Relaxed surfaces of Mg5Zn2O7 (Cmc21)

Miller indices refer to the conventional cell with roughly a = 23.0 Å, b = 5.7 Å, c = 5.1 Å. A slab's termination, or an adsorbate's site, needn't be the most stable one. Unless it was free, the lattice is the bulk crystal's, which may come from another functional.

A (100) slab (10 Mg, 14 O and 4 Zn atoms), relaxed in r2SCAN with the first 12 atoms held:
28
Lattice="5.1209 0 0 0 5.6517 0 0 0 24.116" pbc="T T F"
O 0.574 1.882 10.424
Zn 2.568 1.878 10.426
Zn 0.007 3.774 10.426
O 3.134 3.769 10.424
O 3.136 0.932 12.07
Mg 5.118 0.952 12.052
O 0.576 4.719 12.07
Mg 2.558 4.7 12.052
O 0.568 1.882 13.69
Mg 2.549 1.891 13.69
O 3.128 3.769 13.69
Mg 5.109 3.761 13.69
O 0.605 1.893 7.197
O 3.165 3.758 7.197
Mg 2.49 1.995 7.305
Mg 5.05 3.656 7.305
Mg 0.008 0.944 8.773
O 3.152 0.929 8.781
O 0.592 4.723 8.781
Mg 2.568 4.708 8.773
O 3.155 0.94 15.311
O 0.594 4.712 15.311
Mg 0.005 0.926 15.36
Mg 2.565 4.726 15.36
Zn 2.47 2.065 16.745
Zn 5.03 3.587 16.745
O 0.624 1.869 16.931
O 3.185 3.782 16.931

A (110) slab (20 Mg, 28 O and 8 Zn atoms), relaxed in r2SCAN:
56
Lattice="5.1209 0 0 0 11.7669 0 0 0 25.0294" pbc="T T F"
O 3.176 2.782 7.196
Zn 5.011 2.891 7.47
O 0.623 4.586 7.746
Mg 2.506 4.447 7.768
O 3.164 11.345 8.005
Mg 5.035 11.375 8.079
Mg 2.58 1.363 8.366
O 0.598 1.369 8.459
O 3.152 8.144 8.763
Zn 4.976 8.228 9.055
Mg 2.574 9.942 9.162
O 0.596 9.988 9.246
Mg 0.003 5.039 9.523
O 3.153 5.024 9.508
Mg 2.559 6.823 10.013
O 0.6 6.813 10.095
Mg 0.009 1.847 10.319
O 3.147 1.816 10.265
Zn 2.578 3.623 10.797
O 0.581 3.655 10.813
O 3.147 10.415 11.048
Mg 0.005 10.433 11.115
O 0.58 0.473 11.606
Mg 2.569 0.457 11.574
O 3.155 7.235 11.852
Mg 0.001 7.252 11.922
O 0.584 9.061 12.384
Zn 2.583 9.06 12.362
O 3.144 4.063 12.645
Zn 0.023 4.064 12.667
Mg 2.562 5.872 13.107
O 0.594 5.89 13.178
O 3.141 0.884 13.424
Mg 0.008 0.9 13.456
Mg 2.566 2.691 13.914
O 0.587 2.709 13.981
Zn 0.018 9.501 14.232
O 3.141 9.469 14.217
Mg 2.569 11.278 14.71
O 0.586 11.308 14.764
O 3.16 6.311 14.934
Mg 5.12 6.301 15.017
O 0.592 8.1 15.521
Mg 2.563 8.085 15.507
O 3.156 3.136 15.784
Mg 0.013 3.182 15.868
Zn 2.416 4.896 15.974
O 0.592 4.98 16.267
O 3.159 11.755 16.57
Mg 0.019 11.761 16.663
Mg 2.475 1.749 16.95
O 0.603 1.779 17.024
O 3.183 8.538 17.284
Mg 5.066 8.677 17.261
Zn 2.451 10.233 17.559
O 0.616 10.342 17.833

A (100) slab (10 Mg, 14 O and 4 Zn atoms), relaxed in r2SCAN with the first 12 atoms held:
28
Lattice="5.1209 0 0 0 5.6517 0 0 0 24.1166" pbc="T T F"
O 0.576 1.894 10.418
Mg 2.558 1.874 10.436
O 3.136 3.758 10.418
Mg 5.118 3.778 10.436
Zn 0.007 0.948 12.062
O 3.134 0.943 12.064
O 0.574 4.708 12.064
Zn 2.568 4.704 12.062
O 0.578 1.895 13.704
Mg 2.557 1.877 13.691
O 3.139 3.757 13.704
Mg 5.117 3.775 13.691
O 0.597 1.893 7.195
O 3.158 3.759 7.195
Mg 2.486 1.99 7.295
Mg 5.047 3.661 7.295
O 3.135 0.943 8.79
Mg 5.118 0.933 8.771
O 0.575 4.709 8.79
Mg 2.557 4.719 8.771
O 3.158 0.939 15.315
O 0.597 4.713 15.315
Mg 0.004 0.923 15.361
Mg 2.565 4.729 15.361
Zn 2.47 2.067 16.746
Zn 5.03 3.585 16.746
O 0.625 1.868 16.931
O 3.185 3.783 16.931

A (310) slab (30 Mg, 42 O and 12 Zn atoms), relaxed in r2SCAN:
84
Lattice="5.1209 0 0 0 14.2247 0 0 0 27.5114" pbc="T T F"
O 0.611 5.591 7.17
Mg 2.488 5.452 7.278
O 3.168 3.699 7.424
Zn 5.009 3.935 7.628
O 0.616 14.211 7.847
Mg 2.501 14.09 7.926
O 3.169 12.323 8.066
Zn 5.013 12.539 8.279
O 0.613 8.605 8.528
O 3.153 6.74 8.577
Mg 0.019 6.79 8.589
Mg 2.49 8.554 8.627
Mg 2.561 2.95 9.093
O 0.594 2.981 9.16
Mg 0.002 1.124 9.292
O 3.149 1.092 9.29
Mg 2.564 11.577 9.74
O 0.594 11.59 9.815
Mg 0.001 9.718 9.956
O 3.147 9.721 10.003
O 0.575 5.989 10.354
Zn 2.566 5.969 10.371
O 3.142 4.096 10.616
Mg 0.002 4.134 10.651
O 0.575 0.375 11.037
Zn 2.57 0.355 11.047
Mg 0.003 12.74 11.308
O 3.143 12.7 11.274
O 0.583 9.002 11.724
Mg 2.562 8.971 11.727
Zn 0.021 7.115 11.883
O 3.138 7.098 11.885
O 0.584 3.393 12.374
Mg 2.563 3.365 12.356
O 3.138 1.501 12.548
Zn 0.011 1.505 12.55
O 0.577 11.974 13.016
Mg 2.554 11.975 13.005
Mg 0.003 10.106 13.242
O 3.143 10.106 13.221
O 0.582 6.365 13.643
Mg 2.563 6.356 13.617
Mg 0.002 4.5 13.894
O 3.142 4.491 13.868
O 0.583 0.75 14.29
Mg 2.564 0.751 14.27
O 3.137 13.107 14.495
Mg 5.115 13.107 14.507
O 0.578 9.356 14.964
Zn 2.572 9.352 14.961
O 3.144 7.463 15.137
Mg 0.002 7.491 15.155
Zn 2.582 3.741 15.629
O 0.577 3.759 15.627
Mg 0.001 1.885 15.784
O 3.144 1.855 15.787
Mg 2.563 12.341 16.204
O 0.583 12.381 16.237
Zn 0.009 10.501 16.465
O 3.135 10.481 16.474
Mg 2.563 6.722 16.86
O 0.581 6.76 16.895
Zn 0.005 4.888 17.14
O 3.135 4.868 17.157
O 0.587 1.136 17.509
Mg 2.561 1.139 17.556
O 3.154 13.491 17.696
Mg 0.003 13.504 17.772
Mg 2.563 9.733 18.219
O 0.589 9.765 18.221
Mg 0.001 7.907 18.418
O 3.154 7.876 18.351
Mg 5.05 2.303 18.885
O 0.593 4.117 18.934
Mg 2.58 4.067 18.923
O 3.173 2.251 18.984
Zn 2.453 12.542 19.232
O 0.609 12.758 19.445
Mg 5.061 10.992 19.585
O 3.177 10.87 19.665
Zn 2.448 6.922 19.883
O 0.607 7.157 20.088
Mg 5.048 5.404 20.234
O 3.172 5.265 20.342

A (010) slab (40 Mg, 56 O and 16 Zn atoms), relaxed in r2SCAN:
112
Lattice="5.1209 0 0 0 22.8451 0 0 0 23.7618" pbc="T T F"
O 3.155 0 7.244
O 3.147 3.265 7.234
O 3.161 6.508 7.224
O 3.162 9.806 7.23
O 3.162 13.039 7.23
O 3.161 16.337 7.224
O 3.147 19.58 7.234
Mg 5.023 0 7.324
Mg 5.03 6.517 7.38
Mg 5.031 9.779 7.408
Mg 5.031 13.066 7.408
Mg 5.03 16.328 7.38
Zn 4.962 3.258 7.528
Zn 4.962 19.588 7.528
Mg 2.566 1.631 8.046
Zn 2.609 8.155 8.027
Zn 2.609 14.69 8.027
Mg 2.566 21.215 8.046
O 0.594 1.607 8.137
Mg 2.563 4.892 8.059
O 0.6 8.143 8.108
O 0.583 11.423 8.127
Mg 2.562 11.423 8.076
O 0.6 14.702 8.108
Mg 2.563 17.953 8.059
O 0.594 21.238 8.137
O 0.596 4.899 8.155
O 0.596 17.946 8.155
O 3.148 1.62 9.98
O 3.152 4.905 9.986
Zn 0.009 8.156 10.04
O 3.158 8.158 10.003
O 3.143 11.423 10.001
Mg 5.115 11.423 10.034
Zn 0.009 14.689 10.04
O 3.158 14.687 10.003
O 3.152 17.94 9.986
O 3.148 21.225 9.98
Mg 0 1.628 10.052
Mg 0 4.896 10.063
Mg 0 17.949 10.063
Mg 0 21.217 10.052
Mg 2.563 0 10.92
O 0.586 3.26 10.946
Zn 2.584 3.262 10.907
Mg 2.575 6.538 10.91
Mg 2.577 9.781 10.911
Mg 2.577 13.064 10.911
Mg 2.575 16.307 10.91
O 0.586 19.586 10.946
Zn 2.584 19.583 10.907
O 0.583 0 10.956
O 0.598 6.52 10.962
O 0.594 9.8 10.953
O 0.594 13.045 10.953
O 0.598 16.325 10.962
Mg 0.003 0 12.842
O 3.143 0 12.806
O 3.147 3.26 12.816
O 3.158 6.52 12.8
O 3.154 9.8 12.809
O 3.154 13.045 12.809
O 3.158 16.325 12.8
O 3.147 19.586 12.816
Zn 0.024 3.262 12.855
Mg 0.014 6.538 12.852
Mg 0.016 9.781 12.851
Mg 0.016 13.064 12.851
Mg 0.014 16.307 12.852
Zn 0.024 19.583 12.855
Mg 2.56 1.628 13.709
Mg 2.561 4.896 13.699
Zn 2.569 8.156 13.722
Mg 2.555 11.423 13.728
Zn 2.569 14.689 13.722
Mg 2.561 17.949 13.699
Mg 2.56 21.217 13.709
O 0.587 1.62 13.781
O 0.591 4.905 13.775
O 0.597 8.158 13.759
O 0.583 11.423 13.76
O 0.597 14.687 13.759
O 0.591 17.94 13.775
O 0.587 21.225 13.781
O 3.154 1.607 15.625
O 3.157 4.899 15.607
O 3.143 11.423 15.634
O 3.157 17.946 15.607
O 3.154 21.238 15.625
Mg 0.005 1.631 15.716
Mg 0.002 4.892 15.703
O 3.16 8.143 15.654
Zn 0.048 8.155 15.734
Mg 0.002 11.423 15.686
Zn 0.048 14.69 15.734
O 3.16 14.702 15.654
Mg 0.002 17.953 15.703
Mg 0.005 21.215 15.716
Zn 2.401 3.258 16.234
Zn 2.401 19.588 16.234
Mg 2.463 0 16.438
Mg 2.47 6.517 16.381
Mg 2.47 9.779 16.354
Mg 2.47 13.066 16.354
Mg 2.47 16.328 16.381
O 0.595 0 16.518
O 0.586 3.265 16.528
O 0.6 6.508 16.538
O 0.601 9.806 16.532
O 0.601 13.039 16.532
O 0.6 16.337 16.538
O 0.586 19.58 16.528

A (710) slab (40 Mg, 56 O and 16 Zn atoms), relaxed in r2SCAN:
112
Lattice="5.1209 0 0 0 22.842 0 0 0 23.7616" pbc="T T F"
O 0.604 1.635 7.229
O 0.6 4.894 7.248
O 0.593 8.169 7.243
O 0.587 11.426 7.217
O 0.603 14.697 7.23
O 0.595 17.96 7.244
O 0.586 21.207 7.222
Mg 2.462 8.172 7.345
Mg 2.475 1.597 7.371
Mg 2.465 4.89 7.394
Mg 2.474 14.661 7.367
Mg 2.46 17.958 7.365
Zn 2.407 11.425 7.524
Zn 2.405 21.208 7.532
Mg 0.007 6.53 8.048
Zn 0.039 0.008 8.054
O 3.158 3.242 8.085
Mg 0.012 3.263 8.057
O 3.143 6.54 8.102
Mg 0.004 9.796 8.058
O 3.154 9.779 8.144
Zn 0.04 13.068 8.051
Mg 0.01 16.328 8.053
O 3.153 16.313 8.072
Mg 0.002 19.58 8.066
O 3.162 13.056 8.152
O 3.156 19.565 8.156
O 3.162 22.837 8.16
O 0.585 3.255 9.981
Zn 2.563 3.253 10.027
O 0.587 6.547 9.983
Mg 2.562 6.524 10.019
O 0.583 9.793 9.988
O 0.599 13.053 10.031
O 0.584 16.321 9.976
Zn 2.561 16.315 10.016
O 0.591 19.599 9.996
O 0.601 22.839 10.031
Mg 2.553 9.788 10.056
Mg 2.569 13.054 10.053
Mg 2.561 19.566 10.063
Mg 2.567 22.839 10.061
Mg 0.015 1.635 10.916
Zn 0.024 4.901 10.895
O 3.146 4.896 10.924
Mg 0.013 8.169 10.924
O 3.152 8.15 10.936
Mg 0.007 11.413 10.92
Mg 0.015 14.701 10.91
O 3.155 14.69 10.948
Zn 0.025 17.953 10.913
Mg 0.013 21.216 10.945
O 3.158 1.627 10.956
O 3.146 11.416 10.958
O 3.148 17.937 10.951
O 3.155 21.201 10.955
O 0.598 1.638 12.806
Mg 2.575 1.63 12.846
O 0.594 4.905 12.807
Mg 2.574 4.891 12.816
O 0.588 8.17 12.811
Zn 2.586 8.154 12.849
O 0.595 11.417 12.814
O 0.585 14.691 12.804
Mg 2.567 14.694 12.842
Mg 2.573 17.938 12.838
O 0.591 17.957 12.826
O 0.585 21.211 12.837
Mg 2.576 11.406 12.851
Zn 2.585 21.206 12.867
Zn 0.003 0.012 13.735
Mg 0.007 3.268 13.701
O 3.162 3.268 13.731
Mg 0 6.541 13.699
Zn 0.001 9.792 13.746
Mg 0.009 13.053 13.709
O 3.159 13.054 13.731
Mg 5.113 16.318 13.705
Mg 0.001 19.583 13.743
O 3.146 0.01 13.78
O 3.151 6.508 13.766
O 3.144 9.786 13.786
O 3.143 16.314 13.773
O 3.148 19.56 13.779
O 0.602 3.27 15.601
O 0.595 6.542 15.606
O 0.602 13.051 15.61
O 0.594 16.328 15.617
O 0.597 0.023 15.677
Mg 2.573 0.002 15.704
Zn 2.6 3.257 15.707
Mg 2.562 6.527 15.696
O 0.593 9.794 15.689
Mg 2.57 9.779 15.709
Zn 2.6 13.039 15.711
Mg 2.565 16.31 15.704
O 0.582 19.567 15.659
Mg 2.568 19.577 15.714
Zn 4.965 4.899 16.23
Zn 4.967 14.682 16.237
Mg 5.035 1.668 16.391
Mg 5.021 8.149 16.396
Mg 5.035 11.446 16.394
Mg 5.023 17.935 16.416
Mg 5.026 21.217 16.367
O 3.165 1.63 16.533
O 3.146 4.9 16.539
O 3.156 8.147 16.517
O 3.164 11.41 16.532
O 3.147 14.681 16.545
O 3.154 17.938 16.519
O 3.161 21.213 16.513

A (730) slab (70 Mg, 98 O and 28 Zn atoms), relaxed in r2SCAN:
196
Lattice="5.1209 0 0 0 39.5671 0 0 0 27.3837" pbc="T T F"
O 3.172 38.648 7.135
Mg 2.503 0.842 7.234
O 0.621 0.97 7.167
O 3.17 4.721 7.202
O 0.614 6.628 7.191
Mg 2.49 6.479 7.278
Zn 5.011 4.926 7.435
Zn 5.008 38.832 7.366
Mg 2.576 37.603 8.65
Mg 0.003 1.928 8.734
O 3.153 1.901 8.728
Mg 0.021 7.641 8.747
O 3.155 7.594 8.728
O 0.616 20.709 8.742
O 0.593 37.632 8.734
O 0.596 3.787 8.835
Mg 2.563 3.767 8.764
O 3.172 18.8 8.759
Mg 2.494 20.561 8.827
O 0.615 9.45 8.919
O 3.173 13.132 8.897
Mg 2.502 14.9 8.917
O 0.619 15.031 8.854
O 3.158 35.787 8.851
Mg 5.032 35.837 8.91
Mg 2.492 9.387 9.009
Zn 5.013 19.007 8.997
Zn 5.017 13.326 9.132
Mg 2.563 17.862 10.328
O 3.157 21.706 10.257
Mg 0.024 21.753 10.279
O 3.142 38.595 10.331
O 0.578 0.945 10.358
Zn 2.577 0.918 10.363
O 3.143 4.718 10.416
O 0.576 6.629 10.401
Zn 2.568 6.607 10.413
Mg 0.006 16.02 10.405
O 3.15 15.992 10.395
O 0.597 17.885 10.41
O 0.618 23.564 10.441
Mg 2.571 34.75 10.351
O 0.59 34.813 10.412
Mg 0.005 38.635 10.372
Mg 0.004 4.751 10.456
Mg 0.002 10.367 10.479
O 3.15 10.364 10.525
Mg 2.566 12.232 10.492
Mg 2.496 23.505 10.521
O 3.171 27.345 10.482
O 3.149 32.913 10.527
O 0.597 12.24 10.572
Mg 2.506 29.113 10.612
O 0.62 29.242 10.554
Zn 5.013 27.526 10.721
Zn 4.977 33.077 10.776
O 0.578 20.756 11.941
Zn 0.013 1.892 11.993
O 3.14 1.889 11.99
Mg 2.565 3.765 12.045
O 3.147 18.846 11.955
Mg 0.005 18.88 12.01
Zn 2.568 20.736 11.953
Mg 0.008 24.505 11.992
O 3.154 24.502 12.024
Mg 2.571 26.377 12.043
O 3.141 35.749 12.02
Mg 2.564 37.64 11.955
O 0.575 37.651 11.976
O 0.584 3.79 12.067
O 3.14 7.544 12.054
Zn 0.022 7.563 12.055
Mg 2.564 9.421 12.148
O 3.145 13.181 12.142
O 0.576 15.098 12.069
Zn 2.569 15.069 12.067
O 0.6 26.38 12.114
O 3.15 30.132 12.14
Mg 0.002 30.156 12.146
Mg 2.558 32.006 12.108
Mg 0.001 35.782 12.074
O 0.585 9.455 12.15
Mg 0.006 13.219 12.18
O 0.595 32.022 12.188
O 0.585 0.922 13.623
Mg 2.567 0.921 13.599
O 0.588 17.948 13.627
Mg 2.559 17.907 13.57
Zn 0.023 21.703 13.584
O 3.138 21.67 13.591
Mg 2.568 23.555 13.639
O 3.137 38.6 13.582
Mg 5.118 38.609 13.599
Mg 0.004 4.715 13.707
O 3.144 4.709 13.679
O 0.583 6.597 13.705
Mg 2.564 6.59 13.677
Zn 0.022 16.049 13.713
O 3.139 16.041 13.693
O 0.588 23.594 13.667
Mg 0.008 27.317 13.745
O 3.148 27.278 13.716
O 0.578 34.831 13.691
Zn 2.582 34.823 13.67
Mg 0.007 10.384 13.785
O 3.145 10.384 13.76
O 0.577 12.273 13.802
Mg 2.558 12.263 13.785
O 0.578 29.203 13.793
Zn 2.583 29.169 13.8
O 3.148 32.925 13.757
Mg 5.119 32.965 13.814
Mg 0.003 1.884 15.236
O 3.145 1.85 15.233
O 3.156 18.851 15.196
O 0.589 20.74 15.244
Mg 2.562 20.716 15.237
O 0.584 37.692 15.242
Mg 2.567 37.653 15.203
Zn 2.583 3.743 15.329
O 0.579 3.761 15.33
Mg 0.005 7.54 15.339
O 3.145 7.515 15.317
Mg 2.562 15.091 15.31
Mg 5.119 18.866 15.275
Mg 0.011 24.495 15.341
O 3.16 24.493 15.27
Zn 0.009 35.804 15.317
O 3.137 35.774 15.314
O 0.58 9.416 15.394
Zn 2.574 9.413 15.391
Mg 0.004 13.232 15.429
O 3.136 13.221 15.408
O 0.58 15.123 15.363
O 0.594 26.371 15.36
Mg 2.569 26.368 15.392
Zn 0.008 30.137 15.431
O 3.138 30.117 15.443
O 0.586 32.027 15.429
Mg 2.565 31.992 15.374
Zn 2.416 17.795 16.607
Zn 2.453 23.347 16.663
O 3.181 21.63 16.83
Mg 5.066 21.759 16.772
O 3.158 38.632 16.812
O 0.59 0.942 16.859
Mg 2.562 0.938 16.905
Mg 2.564 6.555 16.928
O 0.588 17.959 16.857
O 0.611 23.527 16.902
O 3.178 27.308 16.943
Mg 5.057 27.367 16.863
Mg 0.005 38.64 16.892
Zn 0.007 4.698 16.97
O 3.136 4.677 16.983
O 0.583 6.587 16.968
Zn 0.017 10.387 17.021
O 3.138 10.361 17.026
Mg 2.565 12.237 17.012
Mg 0.01 16.123 17.033
O 3.15 16.059 16.971
O 3.157 32.987 16.974
O 0.589 34.881 16.988
Mg 2.567 34.852 16.978
O 0.582 12.277 17.053
Mg 2.585 29.119 17.105
O 0.597 29.167 17.126
Mg 0.002 33.011 17.056
Zn 2.457 37.547 18.251
Mg 5.053 1.919 18.375
Zn 2.452 31.865 18.387
O 3.175 1.856 18.464
O 3.156 7.518 18.549
Mg 2.472 15.036 18.473
O 0.597 15.086 18.533
O 3.179 35.842 18.53
Mg 5.063 35.972 18.467
O 0.612 37.74 18.487
Mg 2.581 3.664 18.636
Mg 0.003 7.539 18.62
Mg 2.564 9.377 18.65
O 3.154 13.24 18.649
O 3.177 30.164 18.641
Mg 5.055 30.311 18.556
O 0.611 32.072 18.624
O 0.595 3.712 18.655
O 0.592 9.404 18.655
Mg 0.016 13.269 18.734
Zn 2.45 6.38 19.949
Zn 2.448 12.04 20.017
Mg 5.051 4.827 20.106
O 3.174 4.678 20.192
O 0.609 6.585 20.182
O 3.181 10.335 20.216
Mg 5.064 10.463 20.15
O 0.612 12.224 20.249

A (510) slab (30 Mg, 42 O and 12 Zn atoms), relaxed in r2SCAN with the first 32 atoms held:
84
Lattice="5.1209 0 0 0 18.1689 0 0 0 25.1539" pbc="T T F"
O 0.578 11.739 10.714
Mg 2.557 11.716 10.713
O 3.136 6.727 10.888
Mg 5.118 6.754 10.886
O 0.578 14.95 11.238
Mg 2.557 14.944 11.216
Zn 0.007 9.97 11.395
O 3.134 9.968 11.391
O 0.574 -0.001 11.731
Zn 2.568 18.166 11.727
O 3.139 13.187 11.885
Mg 5.117 13.193 11.907
O 0.576 3.24 12.235
Mg 2.558 3.214 12.237
O 3.139 16.397 12.408
Mg 5.117 16.42 12.41
O 0.568 6.448 12.745
Mg 2.549 6.454 12.75
Zn 0.007 1.471 12.919
O 3.134 1.467 12.918
Mg 2.558 9.668 13.242
O 0.576 9.672 13.269
O 3.136 4.69 13.407
Mg 5.118 4.694 13.434
O 0.574 12.896 13.758
Zn 2.568 12.891 13.757
O 3.128 7.915 13.931
Mg 5.109 7.908 13.926
O 0.578 16.134 14.268
Mg 2.557 16.112 14.266
O 3.136 11.122 14.441
Mg 5.118 11.149 14.439
O 0.602 7.293 7.192
Mg 2.478 7.183 7.332
O 0.595 10.535 7.73
Mg 2.463 10.498 7.832
O 3.161 5.518 7.889
Zn 5.004 5.785 8.028
O 0.583 13.757 8.219
Mg 0.006 8.803 8.274
O 3.142 8.754 8.273
Zn 2.411 13.716 8.477
O 0.606 17.002 8.739
Mg 0.004 12.014 8.793
O 3.153 11.988 8.839
Mg 2.48 16.955 8.843
O 0.61 2.05 9.258
O 3.158 15.234 9.349
Zn 0.042 15.264 9.287
Mg 2.484 2.045 9.355
Mg 2.558 5.237 9.699
Mg 0.02 0.312 9.821
O 3.158 0.296 9.813
O 0.591 5.263 9.751
O 0.567 8.496 10.183
Zn 2.556 8.484 10.214
O 3.146 3.51 10.391
Mg 5.116 3.485 10.354
O 0.594 1.187 14.787
Mg 2.56 1.198 14.788
Zn 5.115 14.38 14.931
O 3.128 14.369 14.967
O 0.597 4.38 15.307
Zn 2.604 4.36 15.36
O 3.152 17.597 15.403
Mg 5.116 17.622 15.449
Mg 5.052 2.652 15.835
O 0.59 7.633 15.804
Mg 2.566 7.609 15.847
O 3.171 2.616 15.917
Zn 4.973 5.902 16.17
O 0.577 10.848 16.327
O 3.144 5.867 16.429
Mg 2.567 10.844 16.36
Mg 5.023 9.112 16.825
O 3.153 9.099 16.901
O 0.583 14.122 16.87
Mg 2.567 14.065 16.876
Zn 2.44 17.083 17.126
Mg 5.025 12.375 17.283
O 0.597 17.352 17.262
O 3.157 12.334 17.419
Mg 5.036 15.685 17.818
O 3.16 15.575 17.96
